Relaxed structures from a DFT study of Mo on Al's site in GaAl7N8 (Cm)

They can include metastable forms and reference structures, such as a clean host or a free molecule. Learned potentials proposed many of the starting structures, and made any amorphous part.

A periodic cell (Al27Ga4MoN32, charge -3, atomic moments summing to 1.6 μB), relaxed in r2SCAN:
64
Lattice="-5.0094 -6.2314 -5.3961 5.0094 -6.2314 5.3961 -5.0098 -6.2314 5.3975" pbc="T T T"
Al -5.032 -7.642 -2.772
N -4.406 -9.319 -1.903
Al -2.532 -9.323 -1.84
Al -2.501 -6.22 -1.778
Al -2.473 -3.125 -1.789
N -4.345 -6.328 -1.65
N -1.962 -9.294 -0.055
N -6.841 -9.294 -0.037
Ga -4.919 -9.307 -0.041
Al -0.03 -9.328 0.025
Al -5.001 -6.24 0.042
N -1.946 -6.225 0.036
Ga -0.01 -6.231 0.014
N -1.894 -3.154 0.034
Al 0.001 -3.133 0.009
Ga -0.13 -12.429 0.244
Al -2.364 -10.957 0.898
Al -7.283 -10.882 0.885
N -4.381 -10.925 0.879
Al -2.515 -7.79 0.924
N 0.622 -7.789 0.912
Al -2.525 -4.683 0.933
N 0.615 -4.653 0.913
N 0.68 -1.691 0.892
N -4.386 -7.748 0.989
Mo -0.083 -10.983 2.297
N -6.91 -14 2.696
Al -5.03 -14.022 2.711
N -1.943 -14.048 2.694
N -6.817 -10.915 2.729
Al -4.893 -10.908 2.694
N -1.929 -7.783 2.724
Al -0.017 -7.848 2.693
N -1.93 -4.674 2.723
Al -0.027 -4.65 2.684
N -2.197 -10.906 2.777
Al -5.018 -7.766 2.755
Al 2.433 -6.265 3.525
N 0.543 -6.217 3.516
N -4.444 -15.557 3.593
Al -2.53 -15.581 3.618
N -4.413 -12.497 3.588
Al -2.514 -12.493 3.608
N -4.445 -9.325 3.622
Al -2.541 -9.335 3.618
N -4.432 -6.229 3.649
N 0.712 -9.217 3.672
Al -2.528 -6.225 3.653
N 2.829 -6.344 5.29
N -1.905 -12.473 5.415
N -1.94 -9.356 5.404
Ga 0.005 -9.369 5.394
N -1.809 -6.258 5.396
Al 0.105 -6.253 5.361
N -4.025 -16.918 6.054
Al -2.495 -14.047 6.291
Al -2.504 -10.909 6.292
Al -2.478 -7.783 6.294
Al 2.453 -7.831 6.295
N 0.599 -10.947 6.375
N 0.579 -7.781 6.357
N -1.892 -14.035 8.067
N -1.918 -10.909 8.091
Al -0.013 -10.917 8.162

A periodic cell (Al27Ga4MoN32, charge -2, atomic moments summing to 0.8 μB), relaxed in r2SCAN:
64
Lattice="-5.0094 -6.2314 -5.3961 5.0094 -6.2314 5.3961 -5.0098 -6.2314 5.3975" pbc="T T T"
Al -5.022 -7.702 -2.741
N -4.396 -9.331 -1.877
Al -2.521 -9.335 -1.826
Al -2.525 -6.222 -1.779
Al -2.503 -3.133 -1.782
N -4.39 -6.296 -1.694
N -6.849 -9.288 -0.033
Ga -4.922 -9.31 -0.022
N -1.936 -9.314 -0.032
Al -5.007 -6.229 0.034
N -1.954 -6.233 0.028
Ga -0.011 -6.22 0.01
N -1.906 -3.154 0.029
Al -0.006 -3.146 0.008
Ga -0.155 -12.498 0.169
Al -2.378 -10.956 0.918
Al -7.247 -10.876 0.885
N -4.376 -10.929 0.903
Al -2.513 -7.791 0.931
N 0.617 -7.786 0.914
Al -2.526 -4.687 0.931
N 0.608 -4.655 0.927
N 0.649 -1.692 0.907
N -4.386 -7.742 0.979
Mo 0.03 -10.952 2.179
N -6.918 -14.002 2.705
Al -5.03 -14.002 2.698
N -1.924 -14.032 2.693
N -6.841 -10.917 2.731
Al -4.929 -10.907 2.705
Al -5.02 -7.777 2.749
N -1.928 -7.786 2.727
Al -0.023 -7.836 2.702
N -1.93 -4.673 2.725
Al -0.026 -4.66 2.696
N -2.091 -10.902 2.776
Al 2.439 -6.261 3.543
N 0.551 -6.225 3.542
Al -2.517 -15.57 3.609
N -4.434 -15.544 3.571
N -4.397 -12.481 3.582
Al -2.496 -12.48 3.618
N -4.436 -9.338 3.619
Al -2.53 -9.342 3.625
Al -2.523 -6.228 3.649
N 0.654 -9.274 3.656
N -4.432 -6.23 3.651
N 2.856 -6.337 5.318
Al -5.038 -15.499 5.355
N -1.905 -12.466 5.425
N -1.954 -9.353 5.419
Ga -0.012 -9.369 5.406
N -1.829 -6.254 5.404
Al 0.088 -6.25 5.374
N -4.022 -16.885 6.035
Al -2.493 -14.033 6.298
Al -2.512 -10.908 6.305
Al -2.497 -7.784 6.301
N 0.58 -7.777 6.347
Al 2.451 -7.838 6.304
N 0.599 -10.947 6.373
N -1.906 -14.039 8.085
N -1.915 -10.914 8.103
Al -0.011 -10.915 8.151

A periodic cell (Al27Ga4MoN32, charge -2, atomic moments summing to 2.5 μB), relaxed in r2SCAN:
64
Lattice="-5.0094 -6.2314 -5.3961 5.0094 -6.2314 5.3961 -5.0098 -6.2314 5.3975" pbc="T T T"
Al -5.027 -7.747 -2.732
N -4.384 -9.343 -1.876
Al -2.503 -9.347 -1.818
Al -2.496 -6.244 -1.774
Al -2.49 -3.107 -1.792
N -4.364 -6.366 -1.663
N -6.858 -9.292 -0.041
Ga -4.937 -9.314 -0.023
N -1.915 -9.344 -0.014
Al -5.009 -6.246 0.048
N -1.948 -6.237 0.031
Ga -0.008 -6.221 0.013
N -1.899 -3.144 0.023
Al -0.001 -3.118 0.007
Ga -0.127 -12.413 0.201
Al -2.428 -10.969 0.919
Al -7.326 -10.874 0.865
N -4.396 -10.93 0.899
Al -2.502 -7.803 0.929
N 0.62 -7.788 0.915
Al -2.521 -4.682 0.922
N 0.613 -4.64 0.917
N 0.653 -1.649 0.908
N -4.377 -7.756 0.981
Mo 0.007 -11.051 2.394
N -6.909 -14.014 2.705
Al -5.025 -14.011 2.695
N -1.93 -14.039 2.691
N -6.875 -10.916 2.719
Al -4.947 -10.904 2.701
Al -5.013 -7.771 2.747
N -1.92 -7.787 2.724
Al -0.013 -7.802 2.701
N -1.925 -4.672 2.715
Al -0.023 -4.655 2.687
N -2.121 -10.905 2.768
Al 2.448 -6.255 3.531
N 0.556 -6.203 3.535
Al -2.525 -15.576 3.601
N -4.431 -15.546 3.565
N -4.414 -12.482 3.581
Al -2.514 -12.485 3.611
N -4.441 -9.334 3.619
Al -2.534 -9.338 3.62
N -4.427 -6.231 3.633
Al -2.527 -6.227 3.64
N 0.686 -9.195 3.652
N 2.872 -6.315 5.302
Al -5.003 -15.529 5.374
N -1.908 -12.467 5.413
Ga -0.004 -9.357 5.389
N -1.952 -9.345 5.409
N -1.833 -6.249 5.396
Al 0.074 -6.246 5.365
N -4.087 -16.93 6.037
Al -2.494 -14.035 6.293
Al -2.504 -10.902 6.296
Al -2.489 -7.778 6.301
N 0.587 -7.765 6.343
Al 2.461 -7.822 6.29
N 0.602 -10.945 6.352
N -1.889 -14.029 8.07
N -1.907 -10.911 8.09
Al -0.004 -10.916 8.142

A periodic cell (Al27Ga4MoN32, charge -2, atomic moments summing to 3.8 μB), relaxed in r2SCAN:
64
Lattice="-5.0094 -6.2314 -5.3961 5.0094 -6.2314 5.3961 -5.0098 -6.2314 5.3975" pbc="T T T"
Al -5.008 -7.752 -2.7
N -4.386 -9.356 -1.874
Al -2.497 -9.336 -1.825
Al -2.445 -6.241 -1.792
Al -2.412 -3.109 -1.789
N -4.258 -6.425 -1.681
Ga -0.008 -12.442 0.043
Al 0.004 -9.361 0.028
N -6.926 -9.323 -0.014
Ga -4.993 -9.317 -0.034
N -1.921 -9.338 -0.025
Al -4.997 -6.216 -0.016
N -1.925 -6.226 0.034
Ga 0.005 -6.237 0.018
N -1.873 -3.118 0.041
Al 0.013 -3.106 0.024
Al -7.422 -10.909 0.895
N -4.446 -10.935 0.855
Al -2.548 -10.9 0.871
N -4.39 -7.758 0.942
Al -2.507 -7.791 0.908
N 0.626 -7.818 0.919
Al -2.499 -4.669 0.917
N 0.626 -4.641 0.921
N 0.631 -1.592 0.921
N -6.879 -14.031 2.684
Al -5.002 -14.035 2.697
N -1.914 -14.041 2.707
N -6.839 -10.91 2.707
Al -4.903 -10.909 2.696
N -2.383 -10.891 2.701
Mo -0.242 -10.918 2.687
Al -5.005 -7.768 2.705
N -1.912 -7.779 2.709
Al 0.001 -7.83 2.696
N -1.899 -4.669 2.712
Al -0.001 -4.672 2.695
N -4.423 -15.575 3.592
Al -2.524 -15.584 3.604
N -4.427 -12.508 3.589
Al -2.526 -12.484 3.608
N -4.47 -9.303 3.628
Al -2.563 -9.316 3.61
N -4.387 -6.232 3.559
Al -2.499 -6.225 3.607
N 0.589 -6.222 3.561
Al 2.487 -6.242 3.569
N 0.781 -9.171 3.663
N -1.912 -12.475 5.412
Ga 0.001 -9.374 5.364
N -1.966 -9.337 5.404
N -1.868 -6.258 5.385
Al 0.02 -6.256 5.367
N 3.028 -6.238 5.367
N -4.224 -17.099 6.104
Al -2.496 -14.029 6.306
Al -2.494 -10.909 6.292
N 0.624 -10.938 6.344
Al -2.493 -7.778 6.306
N 0.618 -7.756 6.33
Al 2.499 -7.791 6.304
N -1.871 -14.002 8.08
N -1.896 -10.909 8.09
Al 0.005 -10.907 8.115

A periodic cell (Al27Ga4MoN32, atomic moments summing to 0.9 μB), relaxed in r2SCAN:
64
Lattice="-5.0094 -6.2314 -5.3961 5.0094 -6.2314 5.3961 -5.0098 -6.2314 5.3975" pbc="T T T"
Al -5.041 -7.846 -2.701
N -4.389 -9.376 -1.846
Al -2.498 -9.353 -1.814
Al -2.514 -6.277 -1.775
Al -2.447 -3.062 -1.769
N -4.389 -6.416 -1.716
N -6.958 -9.337 -0.014
Ga -5.009 -9.349 -0.011
N -1.921 -9.344 -0.011
Al -5.035 -6.266 0.031
N -1.948 -6.234 0.012
Ga -0.002 -6.231 -0.001
N -1.888 -3.114 0.021
N 0.645 -10.894 0.723
Al -7.502 -10.907 0.849
N -4.413 -10.936 0.927
Al -2.5 -10.898 0.913
N -4.398 -7.779 0.934
Al -2.514 -7.797 0.904
N 0.6 -7.835 0.92
Al -2.512 -4.672 0.899
N 0.608 -4.648 0.924
N 0.6 -1.584 0.92
N -6.9 -14.026 2.693
Al -5.008 -14.008 2.699
N -1.919 -14.029 2.696
N -7.004 -10.907 2.7
Al -5.04 -10.912 2.7
N -1.915 -10.897 2.7
Mo 0.315 -10.838 2.739
Al -5.005 -7.796 2.695
N -1.916 -7.79 2.699
Al -0.033 -7.724 2.688
N -1.916 -4.669 2.698
Al -0.018 -4.67 2.693
N -4.39 -6.242 3.532
N -4.427 -15.572 3.567
Al -2.529 -15.576 3.587
N -4.398 -12.457 3.561
Al -2.48 -12.451 3.592
N -4.443 -9.357 3.597
Al -2.52 -9.358 3.585
Al -2.502 -6.232 3.593
N 0.584 -6.201 3.588
Al 2.484 -6.221 3.58
N 0.676 -9.145 3.67
Ga 4.963 -6.264 5.345
Al -5.036 -15.567 5.353
N -1.922 -12.469 5.406
Al -4.996 -9.353 5.407
N -1.986 -9.342 5.4
N -1.89 -6.242 5.386
Al 0.012 -6.23 5.392
N 3.023 -6.238 5.383
Ga -0.05 -9.322 5.454
Al -2.514 -14.028 6.3
Al -2.515 -10.912 6.3
N 0.6 -10.94 6.298
Al -2.516 -7.774 6.303
Al 2.493 -7.792 6.303
N 0.608 -7.743 6.33
N -1.888 -14 8.088
N -1.898 -10.909 8.088
Al -0.002 -10.91 8.089

A periodic cell (Al27Ga4MoN32, atomic moments summing to 2.5 μB), relaxed in r2SCAN:
64
Lattice="-5.0094 -6.2314 -5.3961 5.0094 -6.2314 5.3961 -5.0098 -6.2314 5.3975" pbc="T T T"
Al -5.023 -7.861 -2.692
N -4.38 -9.387 -1.841
Al -2.491 -9.358 -1.814
Al -2.481 -6.285 -1.773
Al -2.452 -3.075 -1.783
N -4.371 -6.444 -1.674
N -6.954 -9.326 -0.015
Ga -5.01 -9.337 -0.009
N -1.918 -9.341 -0.008
N -1.946 -6.233 0.019
Ga -0.002 -6.22 0.003
N -1.893 -3.11 0.018
Al 0.007 -3.11 0.011
Al -5.027 -6.257 0.052
N 0.659 -10.827 0.73
Al -7.491 -10.895 0.856
N -4.428 -10.933 0.921
Al -2.531 -10.897 0.888
Al -2.513 -7.796 0.911
N 0.608 -7.808 0.911
Al -2.507 -4.668 0.904
N 0.612 -4.635 0.922
N 0.606 -1.572 0.924
N -4.396 -7.779 0.952
N -6.903 -14.032 2.689
Al -5.011 -14.012 2.683
N -1.907 -14.026 2.7
Mo 0.097 -10.955 2.746
N -6.985 -10.917 2.704
Al -5.034 -10.909 2.701
N -2.009 -10.918 2.696
Al -5.007 -7.789 2.708
N -1.906 -7.797 2.703
Al -0.011 -7.753 2.681
N -1.905 -4.669 2.699
Al -0.008 -4.679 2.695
N -4.381 -6.231 3.537
N -4.423 -15.558 3.559
Al -2.525 -15.578 3.586
N -4.417 -12.462 3.56
Al -2.519 -12.478 3.607
N -4.446 -9.35 3.605
Al -2.534 -9.346 3.594
N 0.689 -9.183 3.612
Al -2.492 -6.231 3.589
N 0.59 -6.212 3.588
Al 2.492 -6.225 3.58
Al -5.024 -15.534 5.351
N -1.92 -12.466 5.405
N -1.966 -9.342 5.391
Ga -0.012 -9.337 5.404
N -1.9 -6.236 5.388
Al 0.004 -6.23 5.385
N 3.044 -6.224 5.386
Al -2.51 -14.018 6.303
Al -2.506 -10.905 6.298
N 0.612 -10.936 6.312
Al -2.507 -7.78 6.297
Al 2.5 -7.783 6.301
N 0.613 -7.74 6.316
N -1.885 -14.002 8.09
N -1.893 -10.91 8.088
Al 0.003 -10.9 8.092
Ga -0.015 -12.461 10.755

A periodic cell (Al27Ga4MoN32, charge +2, atomic moments summing to 0.9 μB), relaxed in r2SCAN:
64
Lattice="-5.0094 -6.2314 -5.3961 5.0094 -6.2314 5.3961 -5.0098 -6.2314 5.3975" pbc="T T T"
Al -5.03 -7.867 -2.721
N -4.38 -9.358 -1.831
Al -2.488 -9.355 -1.808
N -4.426 -6.292 -1.77
Al -2.44 -6.262 -1.787
Al -2.411 -3.087 -1.784
N -6.966 -9.342 -0.007
Ga -5.013 -9.345 -0.004
N -1.906 -9.348 0.003
N -1.96 -6.235 0.005
Ga -0.004 -6.219 0.004
N -1.896 -3.113 0.011
Al -7.439 -10.909 0.875
N -4.407 -10.936 0.928
Al -2.528 -10.905 0.857
N 0.641 -10.848 0.872
N -4.395 -7.771 0.929
Al -2.508 -7.796 0.907
N 0.609 -7.816 0.918
Al -2.497 -4.669 0.909
N 0.612 -4.642 0.924
N 0.615 -1.581 0.919
N -6.905 -14.022 2.699
Al -5.003 -14.018 2.693
N -1.901 -14.027 2.699
N -6.953 -10.912 2.706
Al -5.015 -10.908 2.703
N -1.89 -10.908 2.705
Mo 0.076 -10.913 2.712
Al -5.002 -7.786 2.7
N -1.903 -7.795 2.702
Al -0.022 -7.719 2.674
N -1.898 -4.67 2.698
Al -0.001 -4.671 2.701
N -4.416 -15.574 3.582
Al -2.515 -15.589 3.588
N -4.394 -12.459 3.558
Al -2.518 -12.514 3.626
N -4.427 -9.351 3.597
Al -2.537 -9.308 3.621
N 0.653 -9.286 3.557
N -4.38 -6.225 3.553
Al -2.486 -6.223 3.592
N 0.597 -6.221 3.598
Al 2.497 -6.223 3.58
Ga -5.036 -6.282 5.348
Al -5.028 -15.521 5.35
N -1.906 -12.466 5.403
Al -5 -9.355 5.405
N -1.955 -9.346 5.396
N -1.897 -6.236 5.394
Al 0.008 -6.232 5.391
N 3.055 -6.23 5.392
Al -0.018 -12.48 5.476
Ga -0.025 -9.334 5.462
Al -2.506 -14.024 6.307
Al -2.511 -10.909 6.308
N 0.614 -10.933 6.308
Al -2.5 -7.779 6.303
N 0.617 -7.753 6.312
Al 2.506 -7.792 6.3
N -1.892 -14.009 8.096
N -1.895 -10.908 8.092
Al -0.001 -10.902 8.099

A periodic cell (Al55Ga8MoN64, charge +3), relaxed in r2SCAN:
128
Lattice="-10.0192 -6.2314 0.0014 10.0192 -6.2314 -0.0014 -0.0004 -6.2314 10.7936" pbc="T T T"
N -1.889 -9.345 0.003
N -6.908 -6.241 0.001
N -1.956 -6.232 0
N 3.109 -6.228 0.005
N 8.073 -6.233 -0.001
N -1.899 -3.114 0.006
N 3.055 -3.122 0
Al -2.535 -10.898 0.814
N 0.622 -10.873 0.929
Al 2.631 -10.911 0.878
Al -7.494 -7.799 0.901
N -4.395 -7.763 0.924
Al -2.513 -7.782 0.898
N 0.618 -7.823 0.927
Al 2.518 -7.775 0.9
N 5.622 -7.753 0.923
Al 7.503 -7.804 0.899
N -4.41 -4.705 0.921
Al -2.506 -4.67 0.903
Al 2.507 -4.678 0.907
N 5.634 -4.706 0.931
N 0.614 -4.643 0.931
N 0.623 -1.59 0.925
N -1.818 -10.898 2.699
Mo 0.058 -10.901 2.699
N 3.088 -10.91 2.702
N -6.908 -7.798 2.701
Al -5.002 -7.796 2.694
N -1.895 -7.792 2.701
N 3.107 -7.778 2.7
Al 5.015 -7.779 2.694
N 8.126 -7.793 2.7
Al -0.02 -7.704 2.666
Al -4.982 -4.676 2.701
N -1.906 -4.67 2.701
Al -0.004 -4.672 2.703
N 3.112 -4.679 2.701
Al 4.998 -4.675 2.7
Al -0.018 -1.647 2.669
Al -2.521 -12.539 3.645
N 0.604 -12.458 3.595
Al 2.618 -12.488 3.609
Al -7.493 -9.36 3.607
N -4.407 -9.356 3.597
N 0.629 -9.355 3.558
Al 7.496 -9.362 3.602
Al -2.545 -9.27 3.639
Al 2.64 -9.326 3.614
N 5.586 -9.342 3.598
N -4.401 -6.237 3.564
Al -2.501 -6.217 3.607
N 0.594 -6.229 3.604
Al 2.501 -6.22 3.601
N 5.645 -6.221 3.558
N 0.629 -3.121 3.569
Ga -5.017 -12.458 5.41
N -1.889 -12.461 5.4
N 3.053 -12.465 5.404
Ga 5.021 -12.465 5.416
Al -5.011 -9.351 5.41
N -6.909 -9.35 5.398
N -1.947 -9.35 5.397
N 3.11 -9.348 5.407
Al 5.03 -9.346 5.414
N 8.06 -9.347 5.394
N -1.905 -6.234 5.399
Al -0.001 -6.222 5.403
N 3.057 -6.231 5.393
Ga -0.008 -3.128 5.406
Al -0.01 -12.476 5.493
Ga -0.028 -9.337 5.516
Al -2.504 -14.029 6.318
N 0.626 -14 6.319
Al 2.523 -14.035 6.312
Al -7.506 -10.902 6.307
N -4.391 -10.873 6.32
Al -2.514 -10.91 6.32
N 0.627 -10.937 6.323
Al 2.531 -10.903 6.319
N 5.627 -10.873 6.325
Al 7.519 -10.909 6.308
N -4.392 -7.827 6.322
Al -2.508 -7.774 6.319
Al 2.529 -7.784 6.311
N 5.629 -7.816 6.32
N 0.628 -7.749 6.316
N 0.619 -4.708 6.321
Al -5.001 -14.022 8.102
N -1.885 -14.016 8.099
Al 0.01 -14.019 8.1
N 3.118 -14.024 8.099
N -6.9 -10.902 8.098
Al -5.001 -10.903 8.101
N -1.886 -10.909 8.096
Al 0.009 -10.909 8.122
N 3.117 -10.903 8.103
Al 5.016 -10.904 8.105
N 8.128 -10.91 8.101
Al -5.004 -7.792 8.103
N -1.884 -7.786 8.1
Al 0.011 -7.79 8.101
N 3.119 -7.796 8.099
Al 0.003 -4.673 8.09
Al -2.49 -15.575 8.976
N 0.605 -15.584 8.989
Al 2.513 -15.579 8.977
Al -7.474 -12.464 8.983
N -4.411 -12.463 8.993
Al -2.51 -12.462 8.988
N 0.634 -12.468 8.959
Al 2.533 -12.464 8.995
N 5.607 -12.464 8.999
Al 7.499 -12.466 8.971
N -4.376 -9.347 8.957
Al -2.482 -9.349 8.993
N 0.6 -9.344 8.995
Al 2.507 -9.349 8.99
N 5.642 -9.348 8.96
N 0.642 -6.225 8.954
Al -0.01 -15.503 10.736
Ga -0.028 -6.327 10.723
N 3.049 -15.572 10.79
Al -4.987 -12.471 10.784
Al 5.007 -12.464 10.79
Ga -0.005 -12.445 10.782
Al 0.005 -9.366 10.787
Ga -4.999 -9.338 10.78
Ga 5.001 -9.345 10.784

A periodic cell (Al55Ga8MoN64, charge +1, atomic moments summing to 1.8 μB), relaxed in r2SCAN:
128
Lattice="-10.0192 -6.2314 0.0014 10.0192 -6.2314 -0.0014 -0.0004 -6.2314 10.7936" pbc="T T T"
N 3.104 -6.23 0.002
N -1.908 -3.116 0.003
Al 0 -3.122 -0.001
N 0.651 -10.872 0.803
Al -2.517 -10.9 0.884
Al 2.563 -10.909 0.857
Al -7.506 -7.792 0.905
N -4.394 -7.76 0.922
Al -2.508 -7.791 0.903
N 0.611 -7.825 0.926
Al 2.511 -7.781 0.903
N 5.625 -7.753 0.921
Al 7.511 -7.795 0.902
N -4.416 -4.704 0.928
Al -2.513 -4.67 0.907
Al 2.506 -4.677 0.905
N 5.621 -4.705 0.922
N 0.61 -4.641 0.925
N 0.613 -1.587 0.927
N -1.914 -10.901 2.698
Mo 0.134 -10.899 2.698
N 3.038 -10.91 2.7
Al 4.991 -10.908 2.7
N -6.9 -7.8 2.697
Al -5.003 -7.794 2.697
N -1.902 -7.789 2.701
N 3.118 -7.773 2.695
Al 5.016 -7.78 2.695
N 8.117 -7.797 2.7
Al -0.014 -7.727 2.693
N -1.911 -4.67 2.702
Al -0.009 -4.672 2.699
N 3.114 -4.678 2.697
Al 5.009 -4.675 2.701
Al -0.013 -1.622 2.697
Al -2.499 -12.48 3.609
Al 2.547 -12.507 3.616
Al -7.496 -9.359 3.599
N 5.58 -9.351 3.594
Al 7.491 -9.353 3.595
N -4.416 -9.348 3.598
Al -2.525 -9.329 3.603
Al 2.576 -9.307 3.62
N 0.662 -9.242 3.62
N -4.407 -6.227 3.561
Al -2.505 -6.226 3.6
N 0.593 -6.213 3.6
Al 2.497 -6.221 3.594
N 5.637 -6.23 3.56
N 0.627 -3.136 3.564
N 0.626 -12.567 3.656
N -1.901 -12.463 5.401
N 3.059 -12.466 5.407
Ga 5.012 -12.463 5.409
N -6.913 -9.348 5.399
Al -5.008 -9.348 5.401
N -1.957 -9.347 5.396
N 3.114 -9.346 5.411
Al 5.02 -9.347 5.408
N 8.056 -9.348 5.392
N -1.908 -6.232 5.398
Al 0 -6.226 5.399
N 3.052 -6.232 5.393
Ga 5.004 -6.229 5.398
Ga -0.007 -3.123 5.398
Al -0.009 -12.487 5.453
Ga -0.02 -9.327 5.458
Al -2.508 -14.021 6.307
N 0.617 -14.003 6.332
Al 2.511 -14.032 6.31
Al -7.513 -10.902 6.304
N -4.398 -10.872 6.32
Al -2.51 -10.909 6.307
N 0.616 -10.939 6.316
Al 2.515 -10.903 6.309
N 5.625 -10.872 6.324
Al 7.517 -10.908 6.307
N -4.396 -7.824 6.321
Al -2.509 -7.782 6.307
Al 2.513 -7.786 6.309
N 5.623 -7.819 6.319
N 0.618 -7.745 6.329
N 0.612 -4.707 6.32
Al -5.007 -14.021 8.098
N -1.9 -14.017 8.097
Al -0.002 -14.017 8.099
N 3.113 -14.022 8.098
N -6.908 -10.901 8.098
Al -5.007 -10.903 8.099
N -1.897 -10.909 8.095
Al 0.001 -10.907 8.105
N 3.108 -10.901 8.099
Al 5.009 -10.903 8.1
N 8.123 -10.909 8.1
Al -5.008 -7.792 8.099
N -1.898 -7.785 8.098
Al 0 -7.789 8.1
N 3.113 -7.797 8.098
Al 0.002 -4.675 8.093
N 0.631 -6.235 8.944
Al -2.496 -15.578 8.987
N 0.596 -15.573 8.977
Al 2.501 -15.575 8.98
Al -7.49 -12.467 8.985
N -4.417 -12.463 8.993
Al -2.516 -12.462 8.987
N 0.624 -12.463 8.958
Al 2.523 -12.463 8.994
N 5.598 -12.463 8.993
Al 7.498 -12.463 8.982
N -4.382 -9.347 8.956
Al -2.488 -9.348 8.991
N 0.589 -9.347 8.995
Al 2.496 -9.348 8.99
N 5.631 -9.346 8.956
Al -0.01 -15.539 10.745
Ga -0.022 -6.274 10.745
N -1.902 -15.577 10.793
N 3.059 -15.568 10.783
N -6.904 -12.475 10.789
Al -4.997 -12.469 10.789
N -1.964 -12.462 10.792
Ga -0.01 -12.454 10.789
Al 5.009 -12.462 10.792
N 8.061 -12.463 10.788
Ga -5.005 -9.338 10.785
N 3.049 -9.349 10.791
Ga 5.001 -9.346 10.789

A periodic cell (Al55Ga8MoN64, charge -1, atomic moments summing to 3.2 μB), relaxed in r2SCAN:
128
Lattice="-10.0192 -6.2314 0.0014 10.0192 -6.2314 -0.0014 -0.0004 -6.2314 10.7936" pbc="T T T"
Ga -0.011 -12.451 0.029
N -1.905 -3.115 0.003
N 0.689 -10.82 0.717
Al -2.528 -10.903 0.889
Al 2.527 -10.896 0.865
Al -7.509 -7.786 0.908
N -4.387 -7.756 0.92
Al -2.496 -7.794 0.906
N 0.612 -7.801 0.911
Al 2.507 -7.782 0.904
Al 7.521 -7.783 0.908
N 5.631 -7.749 0.921
N -4.407 -4.703 0.928
Al -2.511 -4.667 0.908
Al 2.511 -4.673 0.906
N 5.596 -4.703 0.904
N 0.612 -4.637 0.92
N 0.626 -1.608 0.911
Mo 0.011 -11.061 2.747
Al -4.99 -10.91 2.705
N -2.088 -10.897 2.693
N 3.061 -10.921 2.703
Al 4.984 -10.91 2.702
N -6.878 -7.808 2.691
Al -4.996 -7.796 2.698
N -1.905 -7.786 2.701
Al 0.003 -7.759 2.698
N 3.131 -7.774 2.686
Al 5.015 -7.787 2.698
N 8.099 -7.812 2.705
N -1.911 -4.672 2.698
Al -0.007 -4.67 2.696
N 3.12 -4.679 2.697
Al -0.009 -1.564 2.69
N 0.617 -3.144 3.549
Al -2.504 -12.47 3.604
Al 2.551 -12.518 3.632
Al -7.509 -9.353 3.593
N 5.587 -9.358 3.596
Al 7.496 -9.354 3.596
N -4.433 -9.338 3.61
Al -2.529 -9.338 3.604
Al 2.531 -9.314 3.61
N 0.699 -9.163 3.628
N -4.394 -6.228 3.561
Al -2.493 -6.231 3.596
N 0.588 -6.198 3.594
Al 2.492 -6.23 3.588
N 5.614 -6.248 3.574
N 0.715 -12.718 3.764
Ga 0.003 -15.562 5.387
N -1.922 -12.47 5.415
Al -0.008 -12.457 5.424
N 3.095 -12.465 5.426
Ga -0.004 -9.363 5.375
N -6.925 -9.343 5.404
Al -5.018 -9.344 5.401
N -1.966 -9.346 5.401
N 3.126 -9.348 5.413
Al 5.018 -9.349 5.405
N 8.057 -9.346 5.394
Ga -4.99 -6.231 5.415
N -1.905 -6.232 5.397
Al 0.009 -6.234 5.397
N 3.037 -6.234 5.398
Ga 4.99 -6.236 5.399
Al -2.509 -14.019 6.307
Al 2.493 -14.02 6.312
Al -7.526 -10.901 6.306
N -4.41 -10.873 6.323
Al -2.512 -10.907 6.298
N 0.629 -10.935 6.342
Al 2.515 -10.903 6.306
N 5.642 -10.868 6.327
Al 7.534 -10.907 6.306
N -4.388 -7.827 6.326
Al -2.494 -7.79 6.306
N 0.602 -7.754 6.335
Al 2.489 -7.797 6.305
N 5.618 -7.823 6.324
N 0.603 -4.701 6.32
N 0.605 -13.991 6.353
N -1.907 -14.013 8.101
Al -0.007 -14.011 8.1
N 3.116 -14.019 8.101
Al -10.013 -10.907 8.108
N -6.916 -10.9 8.103
Al -5.017 -10.901 8.1
N -1.899 -10.905 8.096
Al 0.003 -10.899 8.099
N 3.118 -10.898 8.102
Al 5.015 -10.901 8.099
N 8.121 -10.906 8.1
Al -5.007 -7.792 8.098
N -1.901 -7.786 8.1
Al -0.001 -7.781 8.099
N 3.109 -7.793 8.099
Al 5.006 -7.789 8.097
Al -2.491 -15.576 8.992
N 0.589 -15.555 8.965
Al 2.488 -15.57 8.989
Al -7.516 -12.465 8.998
N -4.418 -12.46 8.993
Al -2.516 -12.458 8.985
N 0.62 -12.455 8.957
Al 2.517 -12.459 8.992
N 5.6 -12.463 8.989
Al 7.508 -12.463 8.987
N -4.38 -9.349 8.956
Al -2.487 -9.345 8.992
N 0.587 -9.345 8.993
Al 2.491 -9.346 8.989
N 5.633 -9.342 8.955
N 0.616 -6.241 8.953
N -1.911 -15.573 10.788
N 3.08 -15.557 10.78
Ga 5.016 -15.564 10.789
Al -0.001 -15.546 10.76
N -6.895 -12.472 10.791
Al -5.001 -12.466 10.793
N -1.965 -12.456 10.789
Ga -0.006 -12.45 10.789
N 3.101 -12.46 10.79
Al 5.006 -12.462 10.789
N 8.047 -12.462 10.78
Al 0.007 -9.346 10.79
N 3.051 -9.345 10.786
Ga 4.998 -9.343 10.788
